Relaxed structures: R32 Ni3Se2(10-11) on P4/nmm AgLaOS(001)

5 cells of Ni3Se2(10-11) on 5 of AgLaOS(001), with [1-321] along [120]; the film is strained by −2.7% and −3.8% in the plane and +3.5% along its normal. The learned potential PET-MAD placed the film on the substrate, for up to three pairs of terminations. DFT then relaxed up to 6 Å on each side of the interface, with the rest of the substrate held and the rest of the film rigid, and the same atoms of each slab alone.

The interface (20 Ag, 20 La, 45 Ni, 20 O, 20 S and 30 Se atoms), relaxed in r2SCAN+rVV10:
155
Lattice="4.0521 8.1043 0 -8.1043 4.0521 0 0 0 44.8" pbc="T T F"
Ag -4.05 4.048 7.221
Ag 0.002 4.048 7.221
Ag -4.05 8.1 7.221
Ag 0.002 8.1 7.221
Ag -4.05 12.152 7.221
S -0.01 2.021 8.424
S -4.062 6.073 8.424
S -0.01 6.073 8.424
S -4.062 10.125 8.424
S -0.01 10.125 8.424
La -6.08 4.052 10.073
La -2.028 4.052 10.073
La 2.024 4.052 10.073
La -2.028 8.104 10.073
La 2.024 8.104 10.073
O -2.027 2.026 11.29
O -4.053 4.051 11.264
O -0.001 4.051 11.264
O -6.079 6.078 11.29
O -2.027 6.078 11.29
O 2.025 6.078 11.29
O -4.053 8.103 11.264
O -0.001 8.103 11.264
O 4.051 8.103 11.264
O -2.027 10.13 11.29
La -4.052 2.026 12.519
La 0 2.026 12.519
La -4.052 6.078 12.519
La 0 6.078 12.519
La -4.052 10.13 12.519
S -6.078 4.052 14.055
S -2.026 4.052 14.055
S 2.026 4.052 14.055
S -2.026 8.104 14.055
S 2.026 8.104 14.055
Ag 0 0 15.792
Ag -2.026 2.026 15.792
Ag -4.052 4.052 15.792
Ag 0 4.052 15.792
Ag -6.078 6.078 15.792
Ag -2.026 6.078 15.792
Ag 2.026 6.078 15.792
Ag -4.052 8.104 15.792
Ag 0 8.104 15.792
Ag -2.026 10.13 15.792
S -4.052 2.026 17.53
S 0 2.026 17.53
S -4.052 6.078 17.53
S 0 6.078 17.53
S -4.052 10.13 17.53
La -6.078 4.052 19.066
La -2.026 4.052 19.066
La 2.026 4.052 19.066
La -2.026 8.104 19.066
La 2.026 8.104 19.066
O -2.023 2.03 20.283
O -4.046 4.057 20.279
O -0.003 4.054 20.285
O -6.078 6.085 20.294
O -2.039 6.08 20.302
O 2.03 6.075 20.318
O -4.054 8.109 20.319
O -0.005 8.105 20.256
O 4.046 8.096 20.27
O -2.031 10.121 20.304
La -4.036 2.027 21.509
La -0.003 2.026 21.545
La -0.022 6.089 21.484
La -4.048 10.145 21.522
La -4.062 6.072 21.572
S -6.107 4.108 23.004
S 2.027 8.232 23.085
S -2.082 4.031 23.18
S -6.109 7.963 23.245
S -1.915 7.954 23.23
Ag 1.725 6.144 24.246
Ag -1.922 10.128 24.264
Ag -1.21 5.907 24.632
Ag -2.357 2.044 24.653
Ag -6.295 5.996 24.71
Se -0.461 3.137 26.477
Se -6.23 3.834 26.466
Se -3.089 6.369 26.486
Se 0.221 8.712 26.462
Ni -2.502 4.142 26.569
Se 2.689 5.48 26.578
Ni -0.088 0.903 26.654
Ni 0.618 6.486 26.698
Ni -5.117 7.288 26.733
Ni -1.795 9.697 26.775
Ni -2.181 1.845 27.547
Ni -4.632 5.039 27.628
Ni -1.416 7.453 27.689
Ni -3.815 10.756 27.681
Ni 1.051 4.278 27.76
Ni -1.162 3.804 28.731
Ni -0.307 9.438 28.742
Se -3.424 3.448 28.759
Ni -6.814 4.596 28.755
Ni 2.093 6.268 28.795
Ni -3.601 7.017 28.777
Se 3.043 8.366 28.786
Se -0.209 5.899 28.869
Se -5.878 6.673 28.868
Se -2.64 9.121 28.86
Ni -0.087 0.763 30.921
Se -0.441 3.035 30.858
Se -6.105 3.837 30.862
Ni -2.53 3.987 30.908
Se -2.861 6.259 30.87
Ni 0.731 6.438 30.95
Ni -4.941 7.239 30.946
Se 0.389 8.705 30.864
Se -5.291 9.513 30.87
Ni -1.693 9.671 30.93
Ni -2.087 1.804 32.003
Ni 1.155 4.235 32.003
Ni -4.518 5.045 32.003
Ni -1.276 7.477 32.003
Ni -3.708 10.718 32.003
Se -3.345 3.446 33.137
Ni -1.063 3.794 33.078
Ni -6.735 4.605 33.078
Se -0.103 5.877 33.137
Ni 2.179 6.226 33.078
Se -5.776 6.687 33.137
Ni -3.494 7.036 33.078
Se 3.138 8.308 33.137
Se -2.535 9.118 33.137
Ni -0.252 9.467 33.078
Ni -0.056 0.732 35.229
Se -0.323 3.026 35.179
Se -5.996 3.837 35.179
Ni -2.488 3.974 35.229
Se -2.754 6.268 35.179
Ni 0.754 6.405 35.229
Ni -4.919 7.215 35.229
Se 0.488 8.699 35.179
Se -5.185 9.51 35.179
Ni -1.677 9.646 35.229
Ni -1.969 1.824 36.356
Ni 1.273 4.255 36.356
Ni -4.4 5.066 36.356
Ni -1.158 7.497 36.356
Ni -3.59 10.739 36.356
Ni -0.985 3.961 37.209
Ni -6.658 4.771 37.209
Ni 2.256 6.392 37.209
Ni -3.417 7.203 37.209
Ni -0.175 9.634 37.209
Se -3.176 3.501 37.593
Se 0.066 5.932 37.593
Se -5.607 6.742 37.593
Se 3.307 8.363 37.593
Se -2.366 9.174 37.593

The strained slab of R32 Ni3Se2(10-11) alone (45 Ni and 30 Se atoms), relaxed in r2SCAN+rVV10:
75
Lattice="4.0521 8.1043 0 -8.1043 4.0521 0 0 0 25.6" pbc="T T F"
Se -0.616 3.108 7.227
Se -6.289 3.918 7.227
Se 2.626 5.538 7.228
Se -3.047 6.349 7.228
Se 0.194 8.78 7.228
Ni -0.17 0.905 7.576
Ni -2.601 4.146 7.576
Ni 0.64 6.577 7.576
Ni -5.033 7.388 7.576
Ni -1.791 9.819 7.576
Ni -2.237 1.834 8.45
Ni 1.005 4.265 8.45
Ni -4.668 5.076 8.45
Ni -1.426 7.507 8.45
Ni -3.858 10.749 8.45
Se -3.487 3.455 9.636
Ni -1.166 3.776 9.559
Ni -6.839 4.586 9.559
Se -0.245 5.887 9.636
Ni 2.076 6.207 9.559
Se -5.918 6.697 9.636
Ni -3.597 7.018 9.559
Se 2.997 8.318 9.636
Se -2.676 9.129 9.636
Ni -0.355 9.449 9.559
Ni -0.117 0.747 11.728
Se -0.466 3.019 11.667
Se -6.139 3.829 11.667
Ni -2.549 3.988 11.728
Se -2.898 6.261 11.667
Ni 0.693 6.42 11.728
Ni -4.98 7.23 11.728
Se 0.344 8.692 11.667
Se -5.329 9.502 11.667
Ni -1.738 9.661 11.728
Ni -2.127 1.796 12.805
Ni 1.115 4.228 12.805
Ni -4.558 5.038 12.805
Ni -1.317 7.469 12.805
Ni -3.748 10.711 12.805
Se -3.385 3.438 13.939
Ni -1.103 3.787 13.88
Ni -6.776 4.597 13.88
Se -0.144 5.869 13.939
Ni 2.139 6.218 13.88
Se -5.817 6.68 13.939
Ni -3.534 7.029 13.88
Se 3.098 8.301 13.939
Se -2.575 9.111 13.939
Ni -0.292 9.46 13.88
Ni -0.097 0.724 16.031
Se -0.363 3.019 15.981
Se -6.036 3.829 15.981
Ni -2.528 3.966 16.031
Se -2.795 6.261 15.981
Ni 0.714 6.397 16.031
Ni -4.959 7.208 16.031
Se 0.447 8.692 15.981
Se -5.226 9.502 15.981
Ni -1.718 9.639 16.031
Ni -2.009 1.816 17.158
Ni 1.232 4.248 17.158
Ni -4.441 5.058 17.158
Ni -1.199 7.489 17.158
Ni -3.63 10.731 17.158
Ni -1.026 3.954 18.011
Ni -6.699 4.764 18.011
Ni 2.216 6.385 18.011
Ni -3.457 7.195 18.011
Ni -0.216 9.627 18.011
Se -3.217 3.493 18.395
Se 0.025 5.925 18.395
Se -5.648 6.735 18.395
Se 3.267 8.356 18.395
Se -2.406 9.166 18.395
